Relaxed structures from a DFT study of these cases:
- F in place of one W atom 3.1 Å below the Si-terminated tetragonal WSi2(112) surface
- F in place of one W atom 5.1 Å below the Si-terminated tetragonal WSi2(112) surface

They can include metastable forms, forms that only their symmetry keeps from distorting, and reference structures, such as a clean host or a free molecule. Many lattices were held, and may come from another functional. Learned potentials proposed many of the starting structures, and made any amorphous part.

A slab (1 F, 48 Si and 19 W atoms), relaxed in rev-vdW-DF2 with the first 20 atoms held:
68
Lattice="9.1245 0 0 -4.5622 9.0855 0 0 0 24" pbc="T T F"
Si 2.281 3.577 5.5
Si 6.843 3.577 5.5
Si -2.281 8.12 5.5
Si 2.281 8.12 5.5
Si 0 2.423 6.17
Si 4.562 2.423 6.17
Si 0 6.966 6.17
Si 4.562 6.966 6.17
W 2.281 1.302 6.821
W 6.843 1.302 6.821
W -2.281 5.844 6.821
W 2.281 5.844 6.821
Si 0 0.18 7.473
Si 4.562 0.18 7.473
Si 0 4.723 7.473
Si 4.562 4.723 7.473
Si 2.281 3.569 8.143
Si 6.843 3.569 8.143
Si -2.281 8.111 8.143
Si 2.281 8.111 8.143
W -0.007 2.437 8.814
W 4.568 2.434 8.817
W 0.005 6.982 8.815
W 4.559 6.982 8.816
Si 2.278 1.3 9.416
Si 6.843 1.298 9.422
Si -2.282 5.844 9.415
Si 2.28 5.843 9.439
Si -0.003 0.151 10.115
Si 4.558 0.153 10.106
Si 0.011 4.703 10.138
Si 4.561 4.698 10.109
W 2.282 3.554 10.753
W 6.844 3.573 10.781
W -2.289 8.113 10.768
W 2.285 8.093 10.808
Si 0.007 2.431 11.441
Si -0.001 6.975 11.445
Si 4.56 2.44 11.451
Si 4.57 6.972 11.455
Si 2.277 1.303 12.103
Si 6.826 1.303 12.102
Si -2.26 5.847 12.093
Si 2.288 5.825 12.15
W -0.019 0.168 12.736
W 4.558 0.157 12.716
W 0.001 4.701 12.729
W 4.58 4.703 12.724
Si 2.356 3.629 13.306
Si 6.855 3.566 13.38
Si -2.273 8.096 13.356
Si 2.282 8.132 13.359
Si -0.095 2.39 14.113
Si 0.009 6.921 14.142
Si 4.504 2.476 14.191
Si 4.544 6.927 14.224
W 2.259 1.251 14.632
W 6.799 1.27 14.653
W -2.279 5.804 14.651
Si 4.523 0.279 15.339
Si 9.008 0.14 15.373
Si 4.359 4.821 15.438
Si 1.523 3.618 15.505
Si 1.957 7.697 15.714
Si 6.525 3.491 15.825
Si -2.493 8.044 15.808
Si -0.327 5.018 15.988
F -0.124 5.511 17.536

A slab (1 F, 48 Si and 19 W atoms), relaxed in rev-vdW-DF2 with the first 20 atoms held:
68
Lattice="9.1245 0 0 -4.5622 9.0855 0 0 0 24" pbc="T T F"
Si 2.281 3.577 5.5
Si 6.843 3.577 5.5
Si -2.281 8.12 5.5
Si 2.281 8.12 5.5
Si 0 2.423 6.17
Si 4.562 2.423 6.17
Si 0 6.966 6.17
Si 4.562 6.966 6.17
W 2.281 1.302 6.821
W 6.843 1.302 6.821
W -2.281 5.844 6.821
W 2.281 5.844 6.821
Si 0 0.18 7.473
Si 4.562 0.18 7.473
Si 0 4.723 7.473
Si 4.562 4.723 7.473
Si 2.281 3.569 8.143
Si 6.843 3.569 8.143
Si -2.281 8.111 8.143
Si 2.281 8.111 8.143
W -0.004 2.435 8.818
W 4.567 2.437 8.816
W 0.005 6.981 8.814
W 4.557 6.98 8.819
Si 2.28 1.302 9.417
Si 6.841 1.298 9.419
Si -2.281 5.846 9.416
Si 2.281 5.842 9.439
Si 0.002 0.153 10.11
Si 4.56 0.155 10.106
Si 0.006 4.697 10.11
Si 4.561 4.701 10.136
W 2.284 3.558 10.765
W 6.838 3.575 10.78
W -2.28 8.11 10.759
W 2.279 8.091 10.799
Si 4.557 2.443 11.449
Si -0.002 6.975 11.449
Si -0.001 2.437 11.452
Si 4.565 6.98 11.453
Si 2.279 1.307 12.108
Si 6.842 1.303 12.097
Si -2.279 5.845 12.097
Si 2.282 5.819 12.141
W -0.004 0.156 12.723
W 4.567 0.172 12.71
W -0.01 4.7 12.729
W 4.56 4.723 12.78
Si 2.26 3.634 13.341
Si -2.268 8.087 13.348
Si 2.284 8.138 13.335
Si 6.845 3.552 13.372
Si 0.02 2.425 14.21
Si 4.554 2.421 14.161
Si 0.034 6.934 14.187
Si 4.607 6.97 14.167
W 2.283 1.226 14.646
W 6.842 1.267 14.641
W -2.228 5.793 14.642
Si -0.069 0.138 15.348
Si 4.612 0.175 15.327
Si 0.107 4.701 15.386
Si 2.44 3.52 15.742
Si 4.632 4.711 15.659
Si 2.143 7.681 15.685
Si 6.897 3.477 15.841
Si -2.288 8.02 15.822
F 4.432 5.568 17.066

A slab (1 F, 48 Si and 19 W atoms), relaxed in rev-vdW-DF2 with the first 20 atoms held:
68
Lattice="9.1245 0 0 -4.5622 9.0855 0 0 0 24" pbc="T T F"
Si 2.281 3.577 5.5
Si 6.843 3.577 5.5
Si -2.281 8.12 5.5
Si 2.281 8.12 5.5
Si 0 2.423 6.17
Si 4.562 2.423 6.17
Si 0 6.966 6.17
Si 4.562 6.966 6.17
W 2.281 1.302 6.821
W 6.843 1.302 6.821
W -2.281 5.844 6.821
W 2.281 5.844 6.821
Si 0 0.18 7.473
Si 4.562 0.18 7.473
Si 0 4.723 7.473
Si 4.562 4.723 7.473
Si 2.281 3.569 8.143
Si 6.843 3.569 8.143
Si -2.281 8.111 8.143
Si 2.281 8.111 8.143
W -0.004 2.439 8.817
W 4.567 2.44 8.816
W 0 6.983 8.811
W 4.562 6.981 8.812
Si 2.28 1.302 9.419
Si 6.843 1.302 9.429
Si -2.281 5.844 9.418
Si 2.28 5.844 9.439
Si -0.001 0.156 10.105
Si 4.565 0.158 10.1
Si 0.009 4.699 10.111
Si 4.559 4.698 10.109
W 2.28 3.558 10.762
W 6.844 3.575 10.791
W -2.279 8.116 10.768
W 2.279 8.096 10.784
Si 0.001 6.981 11.443
Si 4.566 6.98 11.436
Si 0.006 2.438 11.471
Si 4.557 2.445 11.466
Si 2.282 1.288 12.089
Si 6.84 1.308 12.129
Si -2.274 5.847 12.111
Si 2.285 5.795 12.149
W -0.017 0.134 12.719
W 4.573 0.154 12.71
W 0.005 4.707 12.732
W 4.562 4.711 12.737
Si 2.297 8.129 13.325
Si 6.855 3.543 13.384
Si 2.266 3.556 13.36
Si -2.264 8.101 13.378
Si -0.026 6.967 14.091
Si 4.634 6.974 14.088
Si 4.483 2.565 14.306
Si 0.068 2.5 14.367
W 2.273 1.185 14.603
W 6.841 1.258 14.679
W -2.261 5.796 14.691
Si 4.529 0.325 15.319
Si -0.064 0.152 15.354
Si 0.107 4.726 15.36
Si 4.485 4.785 15.378
Si 1.803 7.782 15.612
Si 6.849 3.473 15.871
Si -2.514 8.04 15.888
Si 2.295 5.53 16.3
F 2.31 5.267 17.911

A slab (1 F, 48 Si and 19 W atoms), relaxed in rev-vdW-DF2 with the first 20 atoms held:
68
Lattice="9.1245 0 0 -4.5622 9.0855 0 0 0 24" pbc="T T F"
Si 2.281 3.577 5.5
Si 6.843 3.577 5.5
Si -2.281 8.12 5.5
Si 2.281 8.12 5.5
Si 0 2.423 6.17
Si 4.562 2.423 6.17
Si 0 6.966 6.17
Si 4.562 6.966 6.17
W 2.281 1.302 6.821
W 6.843 1.302 6.821
W -2.281 5.844 6.821
W 2.281 5.844 6.821
Si 0 0.18 7.473
Si 4.562 0.18 7.473
Si 0 4.723 7.473
Si 4.562 4.723 7.473
Si 2.281 3.569 8.143
Si 6.843 3.569 8.143
Si -2.281 8.111 8.143
Si 2.281 8.111 8.143
W -0.004 2.436 8.817
W 4.567 2.437 8.818
W -0.002 6.982 8.812
W 4.564 6.984 8.81
Si 2.28 1.301 9.419
Si 6.842 1.296 9.42
Si -2.282 5.846 9.417
Si 2.28 5.847 9.44
Si 0.002 0.154 10.116
Si 4.559 0.152 10.111
Si 0.007 4.701 10.106
Si 4.559 4.7 10.107
W 2.285 3.56 10.76
W 6.845 3.567 10.78
W -2.283 8.117 10.778
W 2.28 8.106 10.775
Si 0.006 2.431 11.442
Si -0.003 6.976 11.447
Si 4.553 6.976 11.438
Si 4.556 2.432 11.454
Si 2.282 1.313 12.114
Si 6.849 1.289 12.107
Si -2.282 5.853 12.1
Si 2.278 5.832 12.163
W -0.015 4.699 12.713
W 4.577 4.71 12.72
W -0.017 0.142 12.764
W 4.585 0.154 12.751
Si 2.239 8.091 13.346
Si 2.29 3.638 13.351
Si 6.836 3.555 13.352
Si -2.297 8.098 13.369
Si 0.03 2.498 14.127
Si 4.595 2.438 14.186
Si 0.022 6.93 14.221
Si 4.567 6.921 14.169
W 2.311 1.292 14.647
W 6.866 1.279 14.669
W -2.292 5.782 14.661
Si 4.564 4.701 15.336
Si 4.642 0.203 15.396
Si 0.112 0.409 15.407
Si 0.207 4.837 15.368
Si 2.934 7.929 15.666
Si 7.078 3.497 15.815
Si 2.395 3.567 15.808
Si -1.976 8.019 15.82
F 2.503 7.352 17.126

A slab (1 F, 48 Si and 19 W atoms), relaxed in rev-vdW-DF2 with the first 20 atoms held:
68
Lattice="9.1245 0 0 -4.5622 9.0855 0 0 0 24" pbc="T T F"
Si 2.281 3.577 5.5
Si 6.843 3.577 5.5
Si -2.281 8.12 5.5
Si 2.281 8.12 5.5
Si 0 2.423 6.17
Si 4.562 2.423 6.17
Si 0 6.966 6.17
Si 4.562 6.966 6.17
W 2.281 1.302 6.821
W 6.843 1.302 6.821
W -2.281 5.844 6.821
W 2.281 5.844 6.821
Si 0 0.18 7.473
Si 4.562 0.18 7.473
Si 0 4.723 7.473
Si 4.562 4.723 7.473
Si 2.281 3.569 8.143
Si 6.843 3.569 8.143
Si -2.281 8.111 8.143
Si 2.281 8.111 8.143
W 0 2.427 8.778
W 4.562 2.438 8.829
W 0 6.979 8.81
W 4.562 6.988 8.795
Si 2.279 1.293 9.423
Si 6.845 1.293 9.422
Si -2.288 5.843 9.418
Si 2.286 5.843 9.419
Si 0.001 0.145 10.11
Si 4.565 0.145 10.117
Si 4.564 4.726 10.119
Si 0.002 4.708 10.229
W 2.288 3.567 10.745
W 6.838 3.567 10.744
W -2.277 8.104 10.771
W 2.279 8.104 10.77
Si 0.002 2.436 11.354
Si 4.562 2.44 11.465
Si 0.001 6.995 11.457
Si 4.562 6.986 11.467
Si 2.257 1.322 12.116
Si 6.87 1.322 12.114
Si -2.141 5.776 12.13
Si 2.147 5.776 12.131
W 4.563 0.149 12.725
W 0.001 0.172 12.738
W 4.565 4.728 12.713
F 0.003 3.552 13.218
Si 2.444 3.571 13.323
Si 6.685 3.572 13.321
Si -2.288 8.097 13.358
Si 2.29 8.097 13.357
Si 0.002 7.047 14.205
Si 4.564 6.959 14.164
Si 4.564 2.497 14.377
Si 0.001 2.327 14.56
W 2.274 1.276 14.661
W 6.857 1.276 14.658
W -2.283 5.817 14.671
W 2.289 5.818 14.672
Si 4.56 0.158 15.349
Si -0.004 0.039 15.381
Si 4.562 4.748 15.379
Si -0.001 4.894 15.375
Si 2.002 3.52 15.797
Si 7.098 3.52 15.797
Si -2.263 8.041 15.911
Si 2.216 8.04 15.909

A slab (1 F, 48 Si and 19 W atoms), relaxed in rev-vdW-DF2 with the first 20 atoms held:
68
Lattice="9.1245 0 0 -4.5622 9.0855 0 0 0 24" pbc="T T F"
Si 2.281 3.577 5.5
Si 6.843 3.577 5.5
Si -2.281 8.12 5.5
Si 2.281 8.12 5.5
Si 0 2.423 6.17
Si 4.562 2.423 6.17
Si 0 6.966 6.17
Si 4.562 6.966 6.17
W 2.281 1.302 6.821
W 6.843 1.302 6.821
W -2.281 5.844 6.821
W 2.281 5.844 6.821
Si 0 0.18 7.473
Si 4.562 0.18 7.473
Si 0 4.723 7.473
Si 4.562 4.723 7.473
Si 2.281 3.569 8.143
Si 6.843 3.569 8.143
Si -2.281 8.111 8.143
Si 2.281 8.111 8.143
W 0 2.418 8.79
W 4.562 2.456 8.839
W 0 6.971 8.841
W 4.562 6.988 8.83
Si 2.268 1.303 9.426
Si 6.856 1.303 9.426
Si -2.277 5.84 9.431
Si 2.276 5.84 9.433
Si 0.002 4.617 10.042
Si -0.001 0.182 10.131
Si 4.563 0.227 10.09
Si 4.563 4.713 10.128
W 2.276 3.57 10.776
W 6.851 3.571 10.775
W -2.285 8.105 10.781
W 2.286 8.106 10.782
Si 0 7.202 11.351
Si 0.002 2.547 11.518
Si 4.563 2.453 11.499
Si 4.562 7.003 11.474
Si 2.281 1.297 12.109
Si 6.845 1.297 12.11
Si -2.392 5.817 12.126
Si 2.395 5.814 12.128
F 0.001 5.758 12.251
W 0.001 0.191 12.734
W 4.563 0.166 12.751
W 4.565 4.694 12.755
Si 2.206 3.61 13.335
Si 6.926 3.611 13.328
Si -2.229 8.077 13.377
Si 2.233 8.074 13.378
Si 4.566 2.504 14.23
Si 4.562 7.016 14.212
Si 0.006 2.383 14.332
Si -0.001 7.158 14.537
W 2.292 1.278 14.664
W 6.835 1.276 14.664
W -2.311 5.822 14.686
W 2.316 5.819 14.69
Si 0.008 4.694 14.937
Si -0.006 0.162 15.339
Si 4.561 0.278 15.408
Si 4.571 4.737 15.378
Si 2.371 3.518 15.867
Si 6.827 3.521 15.854
Si -2.397 8.062 15.921
Si 2.323 8.064 15.931

A slab (1 F, 48 Si and 19 W atoms), relaxed in rev-vdW-DF2 with the first 20 atoms held:
68
Lattice="9.1245 0 0 -4.5622 9.0855 0 0 0 24" pbc="T T F"
Si 2.281 3.577 5.5
Si 6.843 3.577 5.5
Si -2.281 8.12 5.5
Si 2.281 8.12 5.5
Si 0 2.423 6.17
Si 4.562 2.423 6.17
Si 0 6.966 6.17
Si 4.562 6.966 6.17
W 2.281 1.302 6.821
W 6.843 1.302 6.821
W -2.281 5.844 6.821
W 2.281 5.844 6.821
Si 0 0.18 7.473
Si 4.562 0.18 7.473
Si 0 4.723 7.473
Si 4.562 4.723 7.473
Si 2.281 3.569 8.143
Si 6.843 3.569 8.143
Si -2.281 8.111 8.143
Si 2.281 8.111 8.143
W 0 2.42 8.842
W 4.561 2.421 8.845
W -0.003 6.982 8.813
W 4.565 6.982 8.813
Si 6.843 1.495 9.331
Si 2.28 1.305 9.421
Si 2.281 5.915 9.437
Si -2.281 5.849 9.45
Si 0.123 0.131 10.142
Si 4.437 0.134 10.143
Si 0.006 4.711 10.121
Si 4.557 4.711 10.121
F 6.843 0.031 10.246
W 2.28 3.589 10.761
W 6.843 3.563 10.798
W -2.282 8.103 10.785
Si 0.107 7.052 11.443
Si 4.458 7.05 11.441
Si -0.015 2.433 11.481
Si 4.578 2.434 11.482
Si 2.281 1.306 12.101
Si 2.281 5.835 12.107
Si -2.283 5.864 12.121
Si 6.843 1.361 12.276
W 0.004 4.732 12.741
W 4.558 4.73 12.74
W 0.004 0.178 12.77
W 4.556 0.18 12.77
Si 2.282 8.102 13.161
Si 2.281 3.567 13.336
Si 6.846 3.598 13.387
Si -2.28 8.09 13.362
Si -0.009 2.495 14.288
Si 4.556 2.499 14.282
Si -0.019 7.012 14.266
Si 4.55 7.016 14.276
W 2.283 1.281 14.651
W -2.28 5.816 14.701
W 2.284 5.805 14.66
W 6.845 1.306 14.755
Si -0.036 0.199 15.397
Si 4.527 0.208 15.399
Si -0.013 4.741 15.377
Si 4.526 4.736 15.377
Si 2.078 8.014 15.718
Si 2.141 3.489 15.848
Si 6.691 3.512 15.887
Si -2.481 8.04 15.874

A slab (1 F, 48 Si and 19 W atoms), relaxed in rev-vdW-DF2 with the first 20 atoms held:
68
Lattice="9.1245 0 0 -4.5622 9.0855 0 0 0 24" pbc="T T F"
Si 2.281 3.577 5.5
Si 6.843 3.577 5.5
Si -2.281 8.12 5.5
Si 2.281 8.12 5.5
Si 0 2.423 6.17
Si 4.562 2.423 6.17
Si 0 6.966 6.17
Si 4.562 6.966 6.17
W 2.281 1.302 6.821
W 6.843 1.302 6.821
W -2.281 5.844 6.821
W 2.281 5.844 6.821
Si 0 0.18 7.473
Si 4.562 0.18 7.473
Si 0 4.723 7.473
Si 4.562 4.723 7.473
Si 2.281 3.569 8.143
Si 6.843 3.569 8.143
Si -2.281 8.111 8.143
Si 2.281 8.111 8.143
W -0.006 2.432 8.817
W 4.569 2.432 8.818
W -0.008 6.983 8.791
W 4.57 6.983 8.792
Si 2.282 5.832 9.31
Si 2.281 1.288 9.414
Si 6.844 1.308 9.418
Si -2.282 5.848 9.426
Si 4.698 0.101 10.143
Si 8.989 0.101 10.144
Si 0.02 4.732 10.109
Si 4.543 4.732 10.108
W 2.281 3.599 10.754
W 6.843 3.569 10.758
W -2.282 8.136 10.755
F 2.281 7.117 11.299
Si 0.001 2.453 11.462
Si 4.563 2.454 11.463
Si -0.119 7.037 11.455
Si 4.682 7.035 11.454
Si 6.844 1.233 12.074
Si 2.281 1.299 12.076
Si -2.281 5.842 12.11
Si 2.281 5.659 12.222
W 0.002 0.183 12.75
W 4.563 0.185 12.748
W 0.001 4.73 12.722
W 4.561 4.729 12.724
Si 6.847 3.544 13.331
Si 2.283 3.506 13.412
Si -2.279 8.102 13.356
Si 2.279 8.187 13.457
Si -0.008 2.488 14.26
Si 4.561 2.488 14.262
Si -0.003 7.03 14.28
Si 4.558 7.03 14.275
W 2.284 1.266 14.655
W 6.847 1.33 14.695
W -2.279 5.819 14.674
W 2.283 5.841 14.668
Si -0.026 0.193 15.378
Si 4.558 0.193 15.375
Si -0.009 4.736 15.358
Si 4.526 4.736 15.36
Si 2.147 3.5 15.937
Si 6.703 3.518 15.864
Si -2.389 8.035 15.88
Si 2.187 8.059 15.951
